Relaxed surfaces of ScRh4In3 (Im-3m)

Miller indices refer to the conventional cell with roughly a = 6.4 Å. A slab's termination, or an adsorbate's site, needn't be the most stable one. Unless it was free, the lattice is the bulk crystal's, which may come from another functional.

A (110) slab (9 In, 12 Rh and 3 Sc atoms), relaxed in r2SCAN with the first 8 atoms held:
24
Lattice="5.543 0 0 -1.8477 5.226 0 0 0 26.2146" pbc="T T F"
In 0 0 11.976
Rh 2.771 0 11.976
Rh -0.924 2.613 11.976
Sc 1.848 2.613 11.976
Rh 0.924 1.306 14.239
In 3.695 1.306 14.239
In 0 3.919 14.239
Rh 2.771 3.919 14.239
In 1.848 2.613 7.204
Sc 0 0 7.438
Rh 2.771 0 7.595
Rh -0.924 2.613 7.595
Rh 0.928 1.313 9.711
In 3.692 1.309 9.727
In 0.003 3.917 9.727
Rh 2.767 3.913 9.711
Rh 2.771 0 16.476
Rh -0.924 2.613 16.476
In 1.848 2.613 16.497
Sc 0 0 16.572
Rh 0.929 1.314 18.636
Rh 2.766 3.912 18.636
In 3.726 1.285 18.916
In -0.031 3.941 18.916

A (211) slab (12 In, 16 Rh and 4 Sc atoms), relaxed in r2SCAN:
32
Lattice="5.543 0 0 0 9.0517 0 0 0 25.3519" pbc="T T F"
In 0.032 6.841 7.447
Rh 2.824 6.782 7.77
In 3.749 4.418 8.658
Sc 3.644 9.01 8.742
Rh 0.898 4.632 8.894
Rh 0.855 8.968 8.923
In 1.783 2.278 9.815
Rh 4.584 2.245 10.045
Rh 4.572 6.807 10.123
In 1.816 6.79 10.191
Rh 2.79 4.499 11.348
Sc 5.535 4.513 11.329
In 5.512 0.016 11.421
Rh 2.754 0.06 11.35
Rh 0.976 2.276 12.616
In 3.721 2.276 12.639
Rh 0.872 6.802 12.735
In 3.67 6.802 12.713
In 1.878 4.541 13.931
Rh 4.637 4.586 14.002
Sc 1.855 9.039 14.023
Rh 4.601 9.025 14.004
In 0.031 2.264 15.16
Rh 2.819 2.282 15.229
Rh 2.806 6.771 15.306
In 0.065 6.804 15.537
Rh 0.992 4.443 16.429
Rh 0.95 0.106 16.458
Sc 3.747 4.484 16.609
In 3.642 8.944 16.694
Rh 4.566 2.256 17.582
In 1.815 2.316 17.905

A (321) slab (18 In, 24 Rh and 6 Sc atoms), relaxed in r2SCAN with the first 24 atoms held:
48
Lattice="5.543 0 0 -1.8477 13.8266 0 0 0 26.0189" pbc="T T F"
Sc 1.848 3.95 10.871
Rh 4.619 3.95 10.871
Rh 0.924 10.864 10.871
In 3.695 10.864 10.871
In 0 1.481 11.727
Rh 2.771 1.481 11.727
Rh -0.924 8.395 11.727
In 1.848 8.395 11.727
In 0 5.926 12.582
Rh 2.771 5.926 12.582
Rh -0.924 12.839 12.582
Sc 1.848 12.839 12.582
Rh 0.924 3.457 13.437
In 3.695 3.457 13.437
In 0 10.37 13.437
Rh 2.771 10.37 13.437
In 1.848 0.988 14.292
Rh 4.619 0.988 14.292
Rh 0.924 7.901 14.292
Sc 3.695 7.901 14.292
In 1.848 5.432 15.148
Rh 4.619 5.432 15.148
Rh 0.924 12.345 15.148
In 3.695 12.345 15.148
Sc -1.821 13.768 7.665
Rh 1.052 13.742 7.767
In 1.906 11.195 8.105
Rh -0.873 11.388 8.445
In 3.731 2.168 9.003
Sc 0.004 8.849 9.179
Rh 0.947 1.857 9.252
Rh 2.788 8.89 9.297
In 3.692 6.321 9.787
Rh 0.915 6.465 10.132
In 0.027 13.313 10.106
Rh 2.77 13.317 10.066
Rh 2.789 2.976 15.948
Rh -0.941 9.813 15.872
Sc -0.003 2.977 15.997
In 1.855 9.931 16.162
Rh 0.941 0.564 16.743
Rh 2.766 7.404 16.708
In 3.706 0.368 16.968
In -0.029 7.502 16.987
Rh 0.931 4.977 17.573
In 3.704 5.049 17.829
Rh 4.565 2.553 18.251
In 1.746 2.512 18.518

A (111) slab (18 In, 24 Rh and 6 Sc atoms), relaxed in r2SCAN with the first 20 atoms held:
48
Lattice="9.0517 0 0 4.5258 7.839 0 0 0 25.986" pbc="T T F"
Rh 0 0 11.145
Rh 4.526 0 11.145
Rh 2.263 3.919 11.145
Rh 6.789 3.919 11.145
In 2.263 1.306 12.069
In 6.789 1.306 12.069
In 4.526 5.226 12.069
Sc 9.052 5.226 12.069
Rh 4.526 2.613 12.993
Rh 9.052 2.613 12.993
Rh 6.789 6.532 12.993
Rh 11.315 6.532 12.993
Sc 0 0 13.917
In 4.526 0 13.917
In 2.263 3.919 13.917
In 6.789 3.919 13.917
Rh 2.263 1.306 14.841
Rh 6.789 1.306 14.841
Rh 4.526 5.226 14.841
Rh 9.052 5.226 14.841
Rh 4.562 2.634 7.822
Rh 11.411 6.588 7.753
In 4.512 0.018 8.234
In 2.271 3.899 8.234
In 6.796 3.924 8.308
Sc 13.474 7.779 8.374
Rh 6.828 1.29 9.342
Rh 4.531 5.268 9.342
Rh 2.247 1.298 9.369
Rh 9.05 5.225 9.381
In 9.06 2.63 10.116
In 6.807 6.531 10.116
Sc 4.518 2.609 10.219
In 11.295 6.521 10.301
In 9.057 2.596 15.691
In 6.777 6.546 15.691
Sc 4.512 2.605 15.857
In 11.325 6.539 15.884
Rh 0.008 0.005 16.608
Rh 4.526 0.023 16.637
Rh 2.283 3.908 16.637
Rh 6.771 3.909 16.637
In 6.734 1.337 17.694
In 4.525 5.163 17.694
Sc 8.965 5.176 17.658
In 2.33 1.345 17.796
Rh 9.028 2.673 18.23
Rh 6.829 6.482 18.23
